Relaxed structures: R-3m CaCN2(01-12) on F-43m ZnS(100)

3 cells of CaCN2(01-12) on 4 of ZnS(100), with [01-1-1] along [001]; the film is strained by −0.2% and −2.4% in the plane and +1.2% along its normal. The learned potential PET-MAD placed the film on the substrate, for up to three pairs of terminations. DFT then relaxed up to 6 Å on each side of the interface, with the rest of the substrate held and the rest of the film rigid, and the same atoms of each slab alone.

The interface (21 C, 21 Ca, 42 N, 28 S and 28 Zn atoms), relaxed in r2SCAN+rVV10:
140
Lattice="3.7975 3.7975 0 -7.595 7.595 0 0 0 51.2" pbc="T T F"
Zn 1.893 1.901 6.828
Zn -1.904 5.698 6.828
S -0.215 1.901 7.029
S -4.012 5.699 7.029
S 0.205 5.699 7.024
S -3.593 9.496 7.024
Zn -0.002 0.001 8.415
Zn -3.799 3.799 8.415
Zn -0.002 3.801 8.415
Zn -3.8 7.598 8.415
S -1.901 3.815 9.767
S 1.896 3.783 9.766
S -5.698 7.613 9.767
S -1.901 7.58 9.766
Zn -1.898 1.899 11.105
Zn 1.899 1.901 11.127
Zn -5.696 5.696 11.105
Zn -1.898 5.698 11.127
S 0 1.899 12.449
S -3.798 5.696 12.449
S 0 5.696 12.449
S -3.798 9.494 12.449
Zn 0 0 13.792
Zn -3.798 3.798 13.792
Zn 0 3.798 13.792
Zn -3.798 7.595 13.792
S -1.899 3.797 15.134
S 1.899 3.797 15.134
S -5.696 7.595 15.134
S -1.899 7.595 15.134
Zn -1.899 1.899 16.477
Zn 1.899 1.899 16.477
Zn -5.696 5.696 16.477
Zn -1.899 5.696 16.477
S 0 1.899 17.82
S -3.798 5.696 17.82
S 0 5.696 17.82
S -3.798 9.494 17.82
Zn 0.041 3.792 19.149
Zn -3.796 3.801 19.154
Zn -7.58 7.596 19.188
Zn -3.842 7.596 19.156
S -1.866 3.799 20.45
S 1.909 3.756 20.539
S -1.929 7.61 20.458
S -5.692 7.63 20.574
Zn -1.9 1.902 21.794
Zn -1.862 5.709 21.77
Zn -1.929 9.474 21.838
Zn 1.914 1.921 22.003
S -3.771 5.428 23.119
S 0.022 5.961 23.143
S -0.087 1.803 23.272
S -3.713 9.605 23.365
Zn -0.302 3.916 23.831
Zn -3.694 7.477 23.879
N -1.032 4.196 25.751
N -3.675 6.934 25.888
Ca -3.428 4.47 26.031
N 1.417 1.666 26.14
Ca -0.9 1.842 26.228
Ca -6.075 6.964 26.241
C -0.289 5.047 26.259
C -2.805 7.675 26.347
C 2.223 2.506 26.461
N 0.462 5.886 26.717
N -1.927 8.418 26.747
N 3.044 3.368 26.792
N -3.168 4.695 28.528
N -0.713 2.166 28.662
N -5.737 7.187 28.675
C -2.404 5.473 29.092
Ca 0.741 6.121 29.149
C 0.088 2.948 29.163
Ca 3.28 3.58 29.174
C -4.941 7.983 29.162
Ca -1.744 8.645 29.168
N 0.889 3.732 29.667
N -1.639 6.253 29.658
N -4.143 8.777 29.655
N 3.496 3.828 31.574
N 0.965 6.36 31.574
N -1.567 8.892 31.574
C 0.521 0.78 32.096
C -2.011 3.311 32.096
Ca 1.153 3.946 32.096
C -4.543 5.843 32.096
Ca -1.379 6.478 32.096
Ca -3.911 9.009 32.096
N 1.341 1.53 32.619
N -1.19 4.061 32.619
N -3.722 6.593 32.619
N 1.348 4.212 34.528
N -1.184 6.744 34.528
N -3.715 9.275 34.528
Ca 1.536 1.797 35.05
Ca -0.996 4.329 35.05
Ca -3.527 6.861 35.05
C 2.17 4.961 35.05
C -0.362 7.492 35.05
C -2.894 10.024 35.05
N -0.807 1.913 35.573
N -3.339 4.445 35.573
N -5.87 6.976 35.573
N 1.732 2.064 37.482
N -0.8 4.595 37.482
N -3.332 7.127 37.482
Ca -0.612 2.181 38.004
C 2.553 2.812 38.004
Ca -3.144 4.713 38.004
C 0.022 5.344 38.004
Ca -5.676 7.244 38.004
C -2.51 7.876 38.004
N 3.374 3.562 38.527
N 0.842 6.094 38.527
N -1.689 8.626 38.527
N -0.348 2.403 40.438
N -2.879 4.934 40.438
N -5.411 7.466 40.438
C 0.445 3.193 40.934
C -2.086 5.725 40.934
C -4.618 8.256 40.934
Ca 3.613 3.83 40.978
Ca 1.081 6.362 40.978
Ca -1.451 8.893 40.978
N 1.237 3.983 41.429
N -1.295 6.515 41.429
N -3.826 9.047 41.429
N -0.015 0.2 43.475
N -2.547 2.732 43.475
N -5.079 5.263 43.475
Ca 1.396 4.142 43.825
Ca -1.136 6.674 43.825
Ca -3.668 9.205 43.825
C 0.807 1.02 43.904
C -1.725 3.552 43.904
C -4.256 6.084 43.904
N 1.617 1.829 44.31
N -0.914 4.361 44.31
N -3.446 6.893 44.31

The strained slab of R-3m CaCN2(01-12) alone (21 C, 21 Ca and 42 N atoms), relaxed in r2SCAN+rVV10:
84
Lattice="3.7975 3.7975 0 -7.595 7.595 0 0 0 32" pbc="T T F"
N 1.475 1.768 6.793
N -1.056 4.299 6.793
N -3.588 6.831 6.793
Ca -0.829 1.995 7.245
C 2.289 2.581 7.19
Ca -3.361 4.526 7.245
C -0.243 5.113 7.19
Ca -5.893 7.058 7.245
C -2.774 7.644 7.191
N 3.116 3.408 7.599
N 0.584 5.939 7.599
N -1.948 8.471 7.599
N -0.687 2.138 9.637
N -3.218 4.669 9.637
N -5.75 7.201 9.637
C 0.109 2.93 10.13
Ca 3.269 3.559 10.084
C -2.423 5.462 10.13
Ca 0.737 6.09 10.084
C -4.954 7.994 10.13
Ca -1.795 8.622 10.084
N 0.905 3.724 10.618
N -1.626 6.256 10.618
N -4.158 8.787 10.618
N 3.505 3.829 12.525
N 0.974 6.361 12.525
N -1.558 8.893 12.525
C 0.53 0.78 13.047
C -2.002 3.312 13.047
Ca 1.162 3.946 13.047
C -4.534 5.844 13.047
Ca -1.37 6.478 13.047
Ca -3.902 9.01 13.047
N 1.35 1.53 13.569
N -1.181 4.062 13.569
N -3.713 6.594 13.569
N 1.357 4.213 15.479
N -1.175 6.744 15.479
N -3.706 9.276 15.479
Ca 1.545 1.798 16
Ca -0.987 4.33 16
C 2.179 4.961 16.001
Ca -3.518 6.862 16
C -0.353 7.493 16.001
C -2.885 10.025 16.001
N -0.798 1.914 16.523
N -3.33 4.445 16.523
N -5.861 6.977 16.523
N 1.741 2.064 18.433
N -0.791 4.596 18.433
N -3.323 7.128 18.433
Ca -0.603 2.182 18.954
C 2.562 2.813 18.955
Ca -3.135 4.713 18.954
C 0.031 5.345 18.955
Ca -5.667 7.245 18.954
C -2.501 7.876 18.955
N 3.383 3.563 19.477
N 0.851 6.095 19.477
N -1.68 8.626 19.477
N -0.339 2.404 21.389
N -2.87 4.935 21.389
N -5.402 7.467 21.389
C 0.454 3.194 21.884
Ca 3.622 3.83 21.928
C -2.077 5.725 21.884
Ca 1.09 6.362 21.928
C -4.609 8.257 21.884
Ca -1.442 8.894 21.928
N 1.246 3.984 22.38
N -1.286 6.516 22.38
N -3.818 9.047 22.38
N -0.006 0.201 24.426
N -2.538 2.732 24.426
N -5.07 5.264 24.426
Ca 1.405 4.143 24.775
Ca -1.127 6.674 24.775
Ca -3.659 9.206 24.775
C 0.816 1.021 24.855
C -1.716 3.553 24.855
C -4.247 6.084 24.855
N 1.626 1.83 25.261
N -0.905 4.362 25.261
N -3.437 6.894 25.261

The interface (21 C, 21 Ca, 42 N, 28 S and 28 Zn atoms), relaxed in r2SCAN+rVV10:
140
Lattice="3.7975 3.7975 0 -7.595 7.595 0 0 0 53.76" pbc="T T F"
S -0.005 1.899 6.914
S -3.802 5.696 6.914
Zn -0.004 0.452 8.524
Zn -0.002 3.349 8.522
Zn -3.801 4.25 8.524
Zn -3.8 7.146 8.522
S -1.902 3.8 9.785
S 1.893 3.801 9.787
S -5.699 7.598 9.785
S -1.905 7.598 9.787
Zn -1.876 5.699 11.139
Zn 1.87 5.699 11.141
Zn -5.673 9.497 11.139
Zn -1.927 9.497 11.141
S -0.003 1.899 12.467
S -3.8 5.696 12.467
S -0.003 5.697 12.496
S -3.8 9.494 12.496
Zn 0 0 13.822
Zn -3.798 3.798 13.822
Zn 0 3.798 13.822
Zn -3.798 7.595 13.822
S -1.899 3.797 15.165
S 1.899 3.797 15.165
S -5.696 7.595 15.165
S -1.899 7.595 15.165
Zn -1.899 1.899 16.508
Zn 1.899 1.899 16.508
Zn -5.696 5.696 16.508
Zn -1.899 5.696 16.508
S 0 1.899 17.85
S -3.798 5.696 17.85
S 0 5.696 17.85
S -3.798 9.494 17.85
Zn 0 0 19.193
Zn -3.798 3.798 19.193
Zn 0 3.798 19.193
Zn -3.798 7.595 19.193
S -1.893 3.782 20.547
S 1.899 3.798 20.538
S -1.899 7.606 20.526
S -5.7 7.595 20.552
Zn 1.886 1.917 21.89
Zn -1.901 5.714 21.855
Zn 1.923 5.668 21.905
Zn -1.899 9.475 21.898
S -3.778 5.718 23.222
S -0.006 5.728 23.221
S -3.812 9.51 23.247
S 0.013 1.92 23.294
Zn -3.4 3.838 24.51
Zn -0.454 3.891 24.517
Zn -7.168 7.612 24.55
Zn -4.181 7.637 24.534
S -1.925 3.685 26.099
S -5.665 7.242 26.068
N -2.188 7.654 28.136
N 0.356 5.117 28.343
N -4.736 10.235 28.255
C -1.392 8.459 28.599
Ca -1.978 5.334 28.694
Ca -4.507 7.898 28.709
C -3.929 11.027 28.714
Ca 0.554 2.814 28.797
C 1.159 5.92 28.782
N -4.387 5.472 29.078
N -1.824 2.946 29.214
N -6.904 8.028 29.176
N -1.823 5.535 31.111
N -4.329 8.037 31.117
N 0.735 2.98 31.175
Ca -1.646 3.155 31.625
Ca -4.194 5.657 31.575
C -1.025 6.313 31.623
Ca -6.707 8.198 31.616
C -3.543 8.828 31.628
C 1.528 3.779 31.662
N 2.321 4.577 32.147
N -0.226 7.091 32.134
N -2.757 9.621 32.135
N -1.422 3.403 34.039
N -3.954 5.934 34.039
N -6.485 8.466 34.039
C -0.6 4.151 34.561
Ca 2.563 4.786 34.56
C -3.132 6.683 34.561
Ca 0.032 7.317 34.56
C -5.664 9.215 34.561
Ca -2.5 9.849 34.56
N 0.22 4.901 35.083
N -2.311 7.433 35.083
N -4.843 9.965 35.083
N -1.038 1.254 36.993
N -3.57 3.786 36.993
N -6.102 6.318 36.993
C -0.217 2.003 37.515
C -2.748 4.535 37.515
Ca 0.415 5.169 37.514
C -5.28 7.066 37.515
Ca -2.117 7.701 37.514
Ca -4.648 10.233 37.514
N 0.604 2.753 38.037
N -1.928 5.285 38.037
N -4.46 7.816 38.037
N 0.611 5.435 39.947
N -1.921 7.967 39.947
N -4.453 10.499 39.947
C -2.365 2.387 40.469
Ca 0.798 3.021 40.468
C -4.897 4.918 40.469
Ca -1.733 5.553 40.468
C -7.428 7.45 40.469
Ca -4.265 8.084 40.468
N -1.544 3.136 40.991
N -4.076 5.668 40.991
N -6.608 8.2 40.991
N 1.063 3.243 42.903
N -1.469 5.774 42.903
N -4 8.306 42.903
Ca -1.306 3.404 43.442
C 1.856 4.033 43.398
Ca -3.837 5.936 43.442
C -0.675 6.565 43.398
Ca -6.369 8.467 43.442
C -3.207 9.096 43.398
N 2.648 4.824 43.894
N 0.116 7.355 43.894
N -2.416 9.887 43.894
N -1.136 3.572 45.94
N -3.668 6.103 45.94
N -6.2 8.635 45.94
Ca -0.991 1.185 46.289
Ca -3.522 3.716 46.289
Ca -6.054 6.248 46.289
C -0.314 4.392 46.369
C -2.846 6.924 46.369
C -5.377 9.455 46.369
N 0.496 5.201 46.775
N -2.035 7.733 46.775
N -4.567 10.265 46.775
